Relaxed structures: P-62m SrP(10-10) on P-62m SrAs(10-10)

1 cell of SrP(10-10) on 1 of SrAs(10-10), with [0001] along [0001]; the film is strained by +3.6% and +2.6% in the plane and −2.1% along its normal. The learned potential PET-MAD placed the film on the substrate, for up to three pairs of terminations. DFT then relaxed up to 6 Å on each side of the interface, with the rest of the substrate held and the rest of the film rigid, and the same atoms of each slab alone.

The interface (24 As, 24 P and 48 Sr atoms), relaxed in r2SCAN+rVV10:
96
Lattice="6.2422 0 0 0 8.2628 0 0 0 67.2" pbc="T T F"
Sr 3.122 2.33 6.833
As 1.247 0.028 6.925
As 4.988 0.028 6.92
Sr 0.001 5.605 7.061
As 1.867 4.143 9.119
As 4.378 4.144 9.116
Sr 3.121 7.087 9.213
Sr 6.239 1.588 9.273
Sr 0 5.413 11.425
As 1.277 0 11.59
As 4.966 0 11.59
Sr 3.121 2.665 11.746
Sr 3.121 6.796 13.82
As 1.277 4.131 13.975
As 4.966 4.131 13.975
Sr 0 1.282 14.14
As 1.875 0 16.361
As 4.367 0 16.361
Sr 3.121 2.934 16.361
Sr 0 5.699 16.361
Sr 0 1.282 18.581
As 1.277 4.131 18.746
As 4.966 4.131 18.746
Sr 3.121 6.796 18.901
Sr 3.121 2.665 20.976
As 1.277 0 21.131
As 4.966 0 21.131
Sr 0 5.413 21.296
Sr 0 1.568 23.517
As 1.875 4.131 23.517
As 4.367 4.131 23.517
Sr 3.121 7.065 23.517
Sr 0 5.413 25.737
As 1.277 0 25.902
As 4.966 0 25.902
Sr 3.121 2.665 26.057
Sr 3.121 6.796 28.132
As 1.277 4.131 28.287
As 4.966 4.131 28.287
Sr 0 1.282 28.452
Sr 3.118 2.929 30.651
Sr 6.239 5.696 30.666
As 1.87 8.257 30.663
As 4.367 8.257 30.662
Sr 6.237 1.275 32.862
As 1.286 4.123 33.028
As 4.946 4.123 33.028
Sr 3.116 6.82 33.225
Sr 3.113 2.584 35.206
P 1.159 8.243 35.352
P 5.068 8.244 35.351
Sr 6.234 5.407 35.554
Sr 6.233 1.631 37.634
P 1.975 4.127 37.636
P 4.248 4.127 37.636
Sr 3.111 7.077 37.623
Sr 6.232 5.391 39.7
P 1.157 8.229 39.898
P 5.064 8.233 39.898
Sr 3.11 2.618 40.105
Sr 3.112 6.753 41.973
P 1.157 4.096 42.179
P 5.063 4.1 42.18
Sr 6.231 1.262 42.383
Sr 3.11 2.934 44.455
Sr 6.231 5.745 44.453
P 1.976 8.247 44.455
P 4.243 8.251 44.456
Sr 6.231 1.262 46.525
P 1.157 4.097 46.728
P 5.064 4.101 46.728
Sr 3.11 6.749 46.935
Sr 3.112 2.621 48.803
P 1.157 8.227 49.009
P 5.063 8.232 49.01
Sr 6.231 5.393 49.213
Sr 6.231 1.614 51.283
P 1.976 4.115 51.285
P 4.243 4.119 51.286
Sr 3.11 7.066 51.285
Sr 6.231 5.394 53.355
P 1.157 8.229 53.558
P 5.064 8.233 53.559
Sr 3.11 2.618 53.765
Sr 3.112 6.753 55.633
P 1.157 4.096 55.839
P 5.063 4.1 55.84
Sr 6.231 1.262 56.044
Sr 6.231 5.812 58.026
Sr 3.111 2.957 58.131
P 1.966 0.002 58.222
P 4.255 0.002 58.224
Sr 6.232 1.46 60.159
P 1.111 4.146 60.249
P 5.103 4.147 60.251
Sr 3.111 6.303 60.404

The strained slab of P-62m SrP(10-10) alone (24 P and 24 Sr atoms), relaxed in r2SCAN+rVV10:
48
Lattice="6.2422 0 0 0 8.2628 0 0 0 38.4" pbc="T T F"
Sr 3.107 2.167 6.659
P 1.123 0.025 6.781
P 5.091 0.027 6.779
Sr 6.227 5.629 6.953
P 1.97 4.118 8.845
P 4.243 4.118 8.846
Sr 3.106 7.099 8.903
Sr 6.228 1.639 9.016
Sr 6.228 5.394 11.009
P 1.153 8.219 11.228
P 5.061 8.223 11.229
Sr 3.107 2.608 11.435
Sr 3.108 6.743 13.303
P 1.153 4.086 13.509
P 5.06 4.091 13.51
Sr 6.228 1.252 13.714
Sr 3.106 2.925 15.785
Sr 6.228 5.736 15.784
P 1.973 8.237 15.785
P 4.239 8.241 15.787
Sr 6.227 1.253 17.855
P 1.153 4.088 18.058
P 5.061 4.092 18.059
Sr 3.107 6.74 18.265
Sr 3.108 2.611 20.133
P 1.153 8.218 20.339
P 5.06 8.222 20.34
Sr 6.228 5.384 20.544
Sr 6.228 1.604 22.614
P 1.973 4.106 22.615
P 4.239 4.11 22.617
Sr 3.106 7.056 22.615
Sr 6.227 5.384 24.686
P 1.153 8.219 24.888
P 5.061 8.223 24.889
Sr 3.107 2.608 25.095
Sr 3.108 6.743 26.963
P 1.153 4.086 27.169
P 5.06 4.091 27.17
Sr 6.228 1.252 27.374
Sr 6.227 5.802 29.357
Sr 3.108 2.948 29.462
P 1.962 8.255 29.552
P 4.251 8.255 29.554
Sr 6.229 1.45 31.489
P 1.108 4.137 31.579
P 5.1 4.138 31.581
Sr 3.107 6.294 31.734
